Relaxed structures from a DFT study of CF3COOH adsorbed on bare C54-TiSi2(001)

They can include metastable forms and reference structures, such as a clean host or a free molecule. Learned potentials proposed many of the starting structures, and made any amorphous part.

A slab (2 C, 3 F, 1 H, 2 O, 64 Si and 32 Ti atoms), relaxed in r2SCAN+rVV10 with the first 48 atoms held:
104
Lattice="12.5473 0 0 -1.763 12.492 0 0 0 27" pbc="T T F"
Si 4.962 0.254 5
Ti 2.242 0.781 5
Si 12.07 1.307 5
Si 9.447 1.816 5
Ti 6.727 2.342 5
Si 4.008 2.869 5
Si 1.384 3.377 5
Ti 11.212 3.904 5
Si 8.493 4.43 5
Si 5.869 4.939 5
Ti 3.15 5.465 5
Si 0.43 5.992 5
Si 10.354 6.5 5
Ti 7.635 7.027 5
Si 4.915 7.553 5
Si 2.292 8.062 5
Ti -0.428 8.588 5
Si 9.4 9.115 5
Si 6.776 9.623 5
Ti 4.057 10.15 5
Si 1.337 10.676 5
Si -1.286 11.184 5
Ti 8.542 11.711 5
Si 5.822 12.238 5
Ti 0 0 7.127
Si 9.828 0.527 7.127
Si 7.204 1.035 7.127
Ti 4.485 1.562 7.127
Si 1.765 2.088 7.127
Si 11.689 2.596 7.127
Ti 8.97 3.123 7.127
Si 6.25 3.65 7.127
Si 3.627 4.158 7.127
Ti 0.907 4.684 7.127
Si 10.735 5.211 7.127
Si 8.112 5.719 7.127
Ti 5.392 6.246 7.127
Si 2.673 6.773 7.127
Si 0.049 7.281 7.127
Ti 9.877 7.808 7.127
Si 7.157 8.334 7.127
Si 4.534 8.842 7.127
Ti 1.815 9.369 7.127
Si -0.905 9.896 7.127
Si 9.019 10.404 7.127
Ti 6.299 10.931 7.127
Si 3.58 11.457 7.127
Si 0.956 11.965 7.127
Ti 2.707 3.129 9.24
Si 9.893 4.171 9.246
Ti -0.877 6.246 9.237
Ti 8.086 9.369 9.245
Ti 4.503 12.487 9.245
Si 3.536 0.583 9.291
Si 0.921 1.075 9.28
Si 8.045 2.056 9.277
Si 5.438 2.544 9.291
Si -0.039 3.687 9.309
Ti 7.195 4.679 9.343
Si 4.495 5.176 9.26
Si 1.858 5.668 9.29
Si 8.935 6.814 9.288
Si 6.303 7.313 9.26
Ti 3.607 7.806 9.34
Si 0.914 8.296 9.258
Si 10.823 8.794 9.283
Si 5.351 9.942 9.289
Si 2.716 10.435 9.26
Ti 0.014 10.935 9.339
Si 9.859 11.441 9.26
Si 7.242 11.933 9.308
Ti 10.76 1.553 9.391
Si 5.812 1.195 11.443
Si 3.12 1.927 11.449
Si 10.346 3.063 11.443
Si 7.793 3.224 11.396
Ti 5.034 3.86 11.393
Si -0.497 5.045 11.431
Ti 9.367 5.479 11.378
Si 6.665 6.193 11.381
Si 4.129 6.291 11.383
Ti 1.43 6.972 11.391
Si 11.204 7.449 11.439
Si 8.566 8.159 11.444
Ti 5.791 8.642 11.392
Si 3.084 9.322 11.383
Si 0.552 9.415 11.377
Ti 10.417 10.117 11.376
Si 7.716 10.601 11.432
Ti 2.165 11.749 11.389
Si -0.55 12.409 11.389
Si 11.254 0.064 11.497
Ti 8.492 0.728 11.473
Ti 0.428 2.413 11.477
Si 2.305 4.322 11.461
Si 4.913 11.267 11.45
O 11.174 2.39 12.942
C 10.865 1.044 13.191
O 9.443 0.892 13.436
H 9.158 1.522 14.119
C 11.574 0.642 14.48
F 0.323 0.983 14.45
F 9.731 11.813 14.689
F 11.023 1.25 15.556

A slab (2 C, 3 F, 1 H, 2 O, 64 Si and 32 Ti atoms), relaxed in rev-vdW-DF2 with the first 48 atoms held:
104
Lattice="12.6175 0 0 -1.7729 12.5619 0 0 0 27.1512" pbc="T T F"
Si 4.99 0.255 5.028
Ti 2.255 0.785 5.028
Si 12.138 1.314 5.028
Si 9.5 1.826 5.028
Ti 6.765 2.355 5.028
Si 4.03 2.885 5.028
Si 1.392 3.396 5.028
Ti 11.275 3.926 5.028
Si 8.541 4.455 5.028
Si 5.902 4.967 5.028
Ti 3.168 5.496 5.028
Si 0.432 6.026 5.028
Si 10.412 6.536 5.028
Ti 7.678 7.066 5.028
Si 4.942 7.595 5.028
Si 2.305 8.107 5.028
Ti -0.43 8.636 5.028
Si 9.453 9.166 5.028
Si 6.814 9.677 5.028
Ti 4.08 10.207 5.028
Si 1.344 10.736 5.028
Si -1.293 11.247 5.028
Ti 8.59 11.777 5.028
Si 5.855 12.306 5.028
Ti 0 0 7.167
Si 9.883 0.53 7.167
Si 7.244 1.041 7.167
Ti 4.51 1.571 7.167
Si 1.775 2.1 7.167
Si 11.755 2.611 7.167
Ti 9.02 3.141 7.167
Si 6.285 3.67 7.167
Si 3.647 4.181 7.167
Ti 0.912 4.71 7.167
Si 10.795 5.24 7.167
Si 8.157 5.751 7.167
Ti 5.422 6.281 7.167
Si 2.688 6.811 7.167
Si 0.049 7.322 7.167
Ti 9.932 7.852 7.167
Si 7.197 8.381 7.167
Si 4.559 8.892 7.167
Ti 1.825 9.421 7.167
Si -0.91 9.951 7.167
Si 9.069 10.462 7.167
Ti 6.334 10.992 7.167
Si 3.6 11.521 7.167
Si 0.961 12.032 7.167
Si 3.562 0.582 9.34
Si 0.922 1.071 9.336
Si 8.095 2.079 9.332
Si 5.46 2.566 9.339
Ti 2.723 3.146 9.293
Si 9.941 4.194 9.29
Si 4.521 5.212 9.313
Si 1.86 5.703 9.341
Ti -0.881 6.281 9.291
Si 8.992 6.845 9.333
Si 6.333 7.346 9.313
Si 0.925 8.348 9.312
Si 10.877 8.845 9.328
Ti 8.132 9.419 9.302
Si 5.391 9.993 9.335
Si 2.728 10.488 9.313
Si 9.925 11.503 9.304
Ti 4.527 12.559 9.301
Ti 10.82 1.56 9.442
Si -0.027 3.703 9.359
Ti 7.233 4.706 9.385
Ti 3.627 7.851 9.384
Ti 0.016 10.995 9.384
Si 7.271 12.008 9.355
Ti 5.043 3.89 11.448
Ti 9.43 5.501 11.427
Si 6.709 6.203 11.447
Si 4.141 6.352 11.448
Ti 1.426 7.018 11.445
Ti 5.836 8.681 11.443
Si 3.111 9.354 11.449
Si 0.547 9.49 11.443
Ti 10.462 10.174 11.423
Ti 2.197 11.812 11.443
Ti 8.54 0.749 11.522
Si 5.837 1.233 11.497
Si 3.141 1.92 11.509
Ti 0.429 2.413 11.528
Si 10.403 3.068 11.498
Si 7.813 3.267 11.465
Si 2.29 4.354 11.521
Si -0.489 5.056 11.49
Si 11.257 7.506 11.503
Si 8.629 8.17 11.498
Si 7.739 10.692 11.481
Si 4.977 11.31 11.503
Si -0.547 12.451 11.458
Si 11.311 0.068 11.559
O 11.269 2.392 13.017
C 10.934 1.047 13.266
O 9.498 0.915 13.494
H 9.209 1.558 14.178
F 0.328 0.926 14.541
C 11.63 0.618 14.562
F 9.742 11.846 14.762
F 11.085 1.234 15.651

A slab (2 C, 3 F, 1 H, 2 O, 64 Si and 32 Ti atoms), relaxed in vdW-DF2 with the first 48 atoms held:
104
Lattice="12.8861 0 0 -1.8106 12.8293 0 0 0 27.729" pbc="T T F"
Si 5.096 0.261 5.135
Ti 2.303 0.802 5.135
Si 12.396 1.342 5.135
Si 9.702 1.865 5.135
Ti 6.909 2.405 5.135
Si 4.116 2.946 5.135
Si 1.421 3.468 5.135
Ti 11.515 4.009 5.135
Si 8.722 4.55 5.135
Si 6.028 5.072 5.135
Ti 3.235 5.613 5.135
Si 0.442 6.154 5.135
Si 10.634 6.676 5.135
Ti 7.841 7.217 5.135
Si 5.048 7.757 5.135
Si 2.354 8.28 5.135
Ti -0.44 8.82 5.135
Si 9.654 9.361 5.135
Si 6.959 9.883 5.135
Ti 4.166 10.424 5.135
Si 1.373 10.964 5.135
Si -1.321 11.486 5.135
Ti 8.773 12.027 5.135
Si 5.979 12.568 5.135
Ti 0 0 7.319
Si 10.093 0.541 7.319
Si 7.399 1.063 7.319
Ti 4.606 1.604 7.319
Si 1.813 2.144 7.319
Si 12.005 2.666 7.319
Ti 9.212 3.207 7.319
Si 6.419 3.749 7.319
Si 3.725 4.27 7.319
Ti 0.931 4.811 7.319
Si 11.025 5.352 7.319
Si 8.331 5.873 7.319
Ti 5.538 6.415 7.319
Si 2.745 6.956 7.319
Si 0.05 7.478 7.319
Ti 10.144 8.019 7.319
Si 7.35 8.559 7.319
Si 4.656 9.081 7.319
Ti 1.864 9.622 7.319
Si -0.929 10.163 7.319
Si 9.262 10.685 7.319
Ti 6.469 11.226 7.319
Si 3.677 11.766 7.319
Si 0.982 12.288 7.319
Si 10.147 4.283 9.446
Si 4.695 5.28 9.438
Si 5.65 10.104 9.445
Si 3.632 0.624 9.485
Si 0.944 1.091 9.536
Si 8.27 2.138 9.54
Si 5.598 2.562 9.488
Si 1.776 5.937 9.456
Ti 11.96 6.425 9.466
Si 9.135 7.008 9.517
Si 6.5 7.439 9.528
Ti 3.732 8.005 9.539
Si 0.962 8.585 9.525
Si 11.147 9.009 9.489
Ti 8.341 9.611 9.501
Si 2.71 10.732 9.45
Si 10.139 11.736 9.477
Ti 11.052 1.579 9.642
Ti 2.757 3.261 9.578
Si -0.023 3.837 9.638
Ti 7.362 4.802 9.6
Ti 0.037 11.235 9.579
Si 7.437 12.239 9.58
Ti 4.659 12.777 9.574
Si 3.396 5.915 11.425
Si 4.04 10.121 11.392
Ti 5.131 3.918 11.607
Ti 9.571 5.612 11.57
Ti 1.163 7.158 11.642
Ti 6.305 8.935 11.629
Ti 10.852 10.384 11.57
Ti 2.284 12.086 11.615
Ti 8.752 0.781 11.695
Si 5.865 1.42 11.71
Si 3.3 1.742 11.7
Ti 0.469 2.463 11.749
Si 10.624 3.176 11.69
Si 8.044 3.331 11.713
Si 11.385 7.674 11.747
Si 1.037 9.752 11.716
Si -0.616 12.732 11.675
Si 6.067 6.359 11.764
Si 8.991 8.292 11.832
Si 9.763 12.824 11.818
Si -0.682 5.302 11.854
Si 8.275 10.608 12.023
Si 2.581 3.848 12.522
Si 4.851 12.156 12.489
O 11.563 2.432 13.21
C 11.233 1.076 13.509
O 9.77 0.939 13.724
H 9.47 1.552 14.426
C 11.915 0.706 14.839
F 0.367 1 14.819
F 9.975 12.198 15.111
F 11.364 1.388 15.91

A slab (2 C, 3 F, 1 H, 2 O, 64 Si and 32 Ti atoms), relaxed in optB88-vdW with the first 48 atoms held:
104
Lattice="12.6778 0 0 -1.7814 12.6219 0 0 0 27.2808" pbc="T T F"
Si 5.014 0.257 5.052
Ti 2.265 0.789 5.052
Si 12.195 1.321 5.052
Si 9.545 1.835 5.052
Ti 6.797 2.366 5.052
Si 4.05 2.899 5.052
Si 1.398 3.412 5.052
Ti 11.329 3.945 5.052
Si 8.581 4.476 5.052
Si 5.93 4.99 5.052
Ti 3.183 5.522 5.052
Si 0.434 6.054 5.052
Si 10.462 6.568 5.052
Ti 7.714 7.1 5.052
Si 4.966 7.632 5.052
Si 2.316 8.146 5.052
Ti -0.433 8.677 5.052
Si 9.498 9.21 5.052
Si 6.847 9.723 5.052
Ti 4.099 10.256 5.052
Si 1.351 10.787 5.052
Si -1.299 11.3 5.052
Ti 8.631 11.833 5.052
Si 5.883 12.365 5.052
Ti 0 0 7.201
Si 9.93 0.532 7.201
Si 7.279 1.046 7.201
Ti 4.532 1.578 7.201
Si 1.783 2.11 7.201
Si 11.811 2.623 7.201
Ti 9.063 3.156 7.201
Si 6.315 3.688 7.201
Si 3.665 4.201 7.201
Ti 0.916 4.733 7.201
Si 10.847 5.265 7.201
Si 8.196 5.779 7.201
Ti 5.448 6.311 7.201
Si 2.701 6.843 7.201
Si 0.049 7.357 7.201
Ti 9.98 7.889 7.201
Si 7.231 8.421 7.201
Si 4.581 8.934 7.201
Ti 1.834 9.466 7.201
Si -0.914 9.999 7.201
Si 9.113 10.512 7.201
Ti 6.364 11.045 7.201
Si 3.617 11.576 7.201
Si 0.966 12.089 7.201
Ti 2.738 3.16 9.326
Si 9.988 4.215 9.325
Ti -0.886 6.312 9.326
Ti 8.17 9.465 9.334
Si 9.97 11.561 9.34
Ti 4.548 12.618 9.331
Si 3.576 0.595 9.38
Si 0.923 1.082 9.376
Si 8.135 2.084 9.374
Si 5.493 2.563 9.383
Si -0.029 3.728 9.403
Ti 7.269 4.729 9.44
Si 4.551 5.234 9.352
Si 1.869 5.721 9.38
Si 9.032 6.889 9.378
Si 6.359 7.386 9.354
Ti 3.645 7.888 9.436
Si 0.934 8.384 9.352
Si 10.931 8.879 9.37
Si 5.416 10.051 9.378
Si 2.734 10.539 9.352
Ti 0.014 11.048 9.439
Si 7.307 12.058 9.403
Ti 10.872 1.567 9.486
Si 10.456 3.096 11.546
Si 7.879 3.262 11.514
Ti 5.091 3.9 11.476
Ti 9.461 5.528 11.459
Si 4.162 6.347 11.5
Si 6.723 6.267 11.501
Ti 1.441 7.035 11.476
Ti 5.855 8.738 11.477
Si 3.124 9.431 11.501
Si 0.566 9.499 11.498
Ti 10.532 10.228 11.454
Si 7.798 10.707 11.545
Ti 2.179 11.871 11.471
Si -0.571 12.54 11.505
Si 11.368 0.06 11.613
Ti 8.578 0.742 11.566
Si 5.861 1.186 11.569
Si 3.163 1.958 11.573
Ti 0.434 2.438 11.567
Si 2.337 4.334 11.597
Si -0.507 5.107 11.55
Si 11.304 7.521 11.564
Si 8.671 8.248 11.563
Si 4.966 11.402 11.577
O 11.316 2.404 13.057
C 10.991 1.055 13.311
O 9.553 0.914 13.541
H 9.261 1.549 14.229
C 11.69 0.637 14.608
F 0.327 0.957 14.588
F 9.805 11.923 14.812
F 11.139 1.251 15.698

The free adsorbate (2 C, 3 F, 1 H and 2 O atoms), relaxed in optB88-vdW:
8
pbc="F F F"
O 1.347 -0.524 0.497
C 0.552 0.311 -0.197
O 0.903 1.238 -0.876
C -0.932 -0.099 0.007
F -1.136 -1.366 -0.422
F -1.263 -0.038 1.318
F -1.742 0.718 -0.676
H 2.271 -0.24 0.349
